Relaxed structures from a DFT study of Mg at the (10-12)[1-210] symmetric tilt grain boundary in hcp Ru

They can include metastable forms and reference structures, such as a clean host or a free molecule. Learned potentials proposed many of the starting structures, and made any amorphous part.

A bicrystal and its third vector (MgRu127), relaxed in r2SCAN:
128
Lattice="5.4082 6.3328 0 -5.4082 6.3328 0 0 0 25.4257" pbc="T T T"
Ru 0.002 1.255 0
Ru -2.703 3.845 0
Ru 0 3.846 0
Ru 2.705 3.848 0
Ru -2.703 7.593 0
Ru 0.001 7.588 0
Ru 2.705 7.587 0
Ru 0.002 10.179 0
Ru -4.054 5.697 1.309
Ru -1.352 5.697 1.309
Ru 1.353 5.696 1.309
Ru 4.058 5.696 1.309
Ru -1.35 2.964 1.951
Ru 1.354 2.964 1.952
Ru -1.352 9.297 1.952
Ru 1.353 9.297 1.951
Ru 0.002 0.968 2.922
Ru -2.703 7.298 2.927
Ru 0.001 7.301 2.922
Ru 2.705 7.302 2.918
Ru -2.703 4.722 3.442
Ru 0.001 4.721 3.443
Ru 2.705 4.721 3.443
Ru 0.002 11.054 3.443
Ru -1.353 2.735 4.528
Ru 1.352 2.732 4.535
Ru -1.351 9.065 4.535
Ru 1.354 9.068 4.528
Ru -4.055 6.477 5.024
Ru -1.351 6.477 5.024
Ru 1.353 6.474 5.022
Ru 4.058 6.474 5.022
Ru -2.703 4.455 6.083
Ru -0.001 4.464 6.073
Ru 2.705 4.461 6.073
Ru 0.003 10.796 6.074
Ru 0 1.859 6.627
Ru -2.703 8.194 6.624
Ru 0.002 8.192 6.627
Ru 2.705 8.195 6.624
Ru -4.055 6.182 7.673
Ru -1.352 6.182 7.673
Ru 1.349 6.189 7.657
Ru 4.061 6.189 7.657
Ru -1.351 3.591 8.167
Ru 1.355 3.594 8.159
Ru -1.352 9.927 8.159
Ru 1.355 9.924 8.166
Ru 0.012 1.602 9.253
Ru -2.703 7.93 9.256
Ru -0.009 7.934 9.252
Ru 2.705 7.918 9.256
Ru 2.705 5.363 9.74
Ru -2.703 5.346 9.788
Ru 0.009 5.355 9.786
Ru -0.008 11.688 9.787
Ru 1.35 3.344 10.741
Ru -1.349 9.677 10.741
Ru -1.346 3.366 10.757
Ru 1.348 9.699 10.757
Ru 1.331 7.036 11.326
Ru 4.079 7.036 11.326
Ru -1.34 6.95 11.399
Ru -4.064 6.95 11.399
Ru 0.009 2.482 12.713
Ru -0.02 5.047 12.712
Ru -2.703 5.078 12.712
Mg 2.705 5.089 12.712
Ru -2.703 8.795 12.713
Ru -0.006 8.814 12.713
Ru 2.705 8.808 12.713
Ru 0.022 11.38 12.71
Ru -4.066 6.948 14.026
Ru -1.341 6.949 14.027
Ru 1.33 7.035 14.098
Ru 4.08 7.035 14.099
Ru 1.351 3.346 14.685
Ru -1.346 3.368 14.668
Ru -1.348 9.678 14.685
Ru 1.349 9.701 14.668
Ru -2.703 5.347 15.641
Ru 0.01 5.356 15.641
Ru -0.007 11.689 15.642
Ru 2.706 5.363 15.688
Ru 0.011 1.602 16.171
Ru -2.703 7.931 16.167
Ru -0.009 7.935 16.171
Ru 2.705 7.918 16.167
Ru -1.353 3.591 17.259
Ru 1.355 3.594 17.267
Ru -1.353 9.927 17.267
Ru 1.354 9.924 17.259
Ru -4.055 6.184 17.753
Ru -1.351 6.184 17.753
Ru 1.349 6.191 17.769
Ru 4.061 6.191 17.769
Ru 0.001 1.859 18.8
Ru -2.703 8.193 18.802
Ru 0.002 8.192 18.8
Ru 2.705 8.195 18.802
Ru -2.703 4.455 19.342
Ru -0.001 4.464 19.351
Ru 2.705 4.462 19.351
Ru 0.003 10.797 19.351
Ru -4.054 6.476 20.401
Ru -1.351 6.476 20.401
Ru 1.353 6.473 20.404
Ru 4.057 6.473 20.404
Ru -1.352 2.736 20.898
Ru 1.353 2.733 20.89
Ru -1.35 9.065 20.89
Ru 1.355 9.068 20.898
Ru -2.703 4.722 21.985
Ru 0.001 4.722 21.984
Ru 2.705 4.721 21.984
Ru 0.002 11.055 21.984
Ru 0.001 0.968 22.502
Ru -2.703 7.298 22.497
Ru 0.001 7.301 22.502
Ru 2.705 7.303 22.506
Ru -1.35 2.964 23.475
Ru 1.354 2.964 23.474
Ru -1.352 9.297 23.474
Ru 1.353 9.297 23.475
Ru -4.054 5.697 24.117
Ru -1.352 5.697 24.117
Ru 1.353 5.696 24.117
Ru 4.058 5.696 24.117

A bicrystal and its third vector (MgRu63), relaxed in r2SCAN:
64
Lattice="5.4082 0 0 2.7041 6.3328 0 0 0.0002 25.4733" pbc="T T T"
Ru 2.706 1.258 0
Ru 5.41 1.265 0
Ru 2.706 3.847 0
Ru 5.41 3.851 0
Ru 4.057 5.703 1.308
Ru 6.763 5.703 1.308
Ru 1.352 2.971 1.952
Ru 4.059 2.971 1.952
Ru 2.706 0.972 2.922
Ru 5.41 0.968 2.926
Ru 2.706 4.727 3.444
Ru 5.41 4.725 3.45
Ru 1.353 2.739 4.532
Ru 4.059 2.739 4.532
Ru 1.352 0.15 5.022
Ru 4.06 0.15 5.022
Ru 2.706 4.456 6.083
Ru 5.41 4.472 6.076
Ru 2.706 1.866 6.627
Ru 5.41 1.862 6.641
Ru 4.052 6.193 7.664
Ru 6.767 6.193 7.664
Ru 4.055 3.601 8.166
Ru 6.764 3.601 8.166
Ru 2.706 1.595 9.27
Ru 5.41 1.596 9.252
Ru 2.706 5.348 9.816
Ru 5.41 5.37 9.751
Ru 4.049 3.355 10.757
Ru 6.77 3.355 10.758
Ru 1.327 0.701 11.342
Ru 4.084 0.701 11.342
Ru 2.706 2.466 12.737
Ru 5.41 2.493 12.737
Ru 2.706 5.027 12.737
Mg 5.41 5.105 12.737
Ru 1.327 0.701 14.132
Ru 4.084 0.701 14.132
Ru 4.05 3.355 14.717
Ru 6.77 3.355 14.716
Ru 2.706 5.348 15.658
Ru 5.41 5.37 15.723
Ru 2.706 1.595 16.203
Ru 5.41 1.596 16.222
Ru 4.055 3.601 17.308
Ru 6.764 3.601 17.308
Ru 4.053 6.193 17.81
Ru 6.767 6.193 17.81
Ru 2.706 1.866 18.847
Ru 5.41 1.862 18.833
Ru 2.706 4.456 19.391
Ru 5.41 4.471 19.398
Ru 1.352 0.15 20.452
Ru 4.06 0.15 20.452
Ru 1.353 2.739 20.942
Ru 4.059 2.739 20.942
Ru 2.706 4.727 22.03
Ru 5.41 4.725 22.024
Ru 5.41 0.968 22.548
Ru 2.706 0.972 22.552
Ru 1.352 2.97 23.522
Ru 4.059 2.97 23.522
Ru 4.057 5.703 24.166
Ru 6.763 5.703 24.166

A bicrystal and its third vector (MgRu31), relaxed in r2SCAN:
32
Lattice="2.7041 0 0 0 6.3328 0 0 0 25.6071" pbc="T T T"
Ru 0 1.259 0.001
Ru 0 3.846 0.001
Ru 1.352 5.707 1.308
Ru 1.352 2.972 1.954
Ru 0 0.967 2.928
Ru 0 4.721 3.451
Ru 1.352 2.739 4.535
Ru 1.352 0.152 5.02
Ru 0 4.462 6.081
Ru 0 1.857 6.644
Ru 1.352 6.188 7.671
Ru 1.352 3.605 8.158
Ru 0 1.595 9.269
Ru 0 5.354 9.794
Ru 1.352 3.336 10.756
Ru 1.352 0.755 11.328
Ru 0 2.47 12.804
Mg 0 5.127 12.805
Ru 1.352 0.756 14.281
Ru 1.352 3.338 14.853
Ru 2.704 5.356 15.815
Ru 0 1.597 16.34
Ru 1.352 3.607 17.451
Ru 1.352 6.191 17.938
Ru 0 1.859 18.965
Ru 0 4.464 19.528
Ru 1.352 0.154 20.589
Ru 1.352 2.741 21.074
Ru 0 4.723 22.157
Ru 0 0.969 22.682
Ru 1.352 2.974 23.655
Ru 1.352 5.708 24.301
